Relaxed structures: P21/c LaVO4(001) on P63mc CdS(11-20)

1 cell of LaVO4(001) on 1 of CdS(11-20), with [100] along [0001]; the film is strained by +0.8% and −1.0% in the plane and +0.3% along its normal. The learned potential PET-MAD placed the film on the substrate, for up to three pairs of terminations. DFT then relaxed up to 6 Å on each side of the interface, with the rest of the substrate held and the rest of the film rigid, and the same atoms of each slab alone.

The strained slab of P21/c LaVO4(001) alone (12 La, 48 O and 12 V atoms), relaxed in r2SCAN+rVV10:
72
Lattice="6.7608 0 0 0 7.1867 0 0 0 33.6" pbc="T T F"
O 6.681 0.537 6.797
O 4.383 2.154 7.443
O 6.229 4.63 7.384
V 5.372 0.819 7.828
O 4.153 6.739 8.021
La 1.884 0.759 8.195
O 1.758 3.128 8.228
La 4.061 4.339 8.533
V 0.57 4.345 8.583
O 1.594 5.682 8.978
O 6.307 1.127 9.244
O 6.306 4.051 9.929
O 3.904 2.478 10.176
O 1.889 0.688 10.734
O 3.723 5.238 10.793
V 2.814 1.999 11.37
La 6.141 2.064 11.489
O 5.977 6.798 11.735
O 1.643 3.195 11.753
La 1.451 5.633 11.876
V 4.808 5.583 12.067
O 3.901 1.61 12.607
O 5.769 4.288 12.633
O 3.712 5.943 13.307
O 1.419 0.37 13.489
O 6.121 2.025 14.169
O 1.23 4.709 14.195
V 0.337 0.747 14.747
La 3.676 0.69 14.911
O 3.51 3.151 15.076
O 5.912 6.745 15.122
La 5.748 4.285 15.289
V 2.328 4.343 15.452
O 1.433 1.109 16.005
O 3.307 5.618 16.033
O 1.243 3.967 16.709
O 5.715 2.356 16.898
O 3.653 0.699 17.567
O 5.524 5.201 17.596
V 4.628 1.974 18.152
La 1.208 2.032 18.313
O 3.444 3.163 18.532
O 1.045 6.756 18.475
La 3.283 5.624 18.689
V 6.623 5.566 18.852
O 5.728 1.61 19.409
O 0.836 4.288 19.434
O 5.539 5.943 20.109
O 3.246 0.37 20.291
O 1.188 2.025 20.971
O 3.057 4.709 20.997
V 2.144 0.723 21.528
La 5.498 0.671 21.721
O 5.306 3.108 21.832
O 0.967 6.703 21.86
La 0.807 4.256 22.122
V 4.142 4.303 22.228
O 3.218 1.053 22.808
O 5.083 5.603 22.868
O 3.04 3.83 23.411
O 0.65 2.282 23.675
O 0.66 5.197 24.359
O 5.348 0.642 24.585
V 6.37 1.974 25.006
La 2.889 1.987 25.051
O 5.181 3.185 25.371
La 5.082 5.559 25.399
O 2.807 6.774 25.595
V 1.601 5.5 25.776
O 0.706 1.681 26.207
O 2.611 4.181 26.16
O 0.288 5.767 26.807
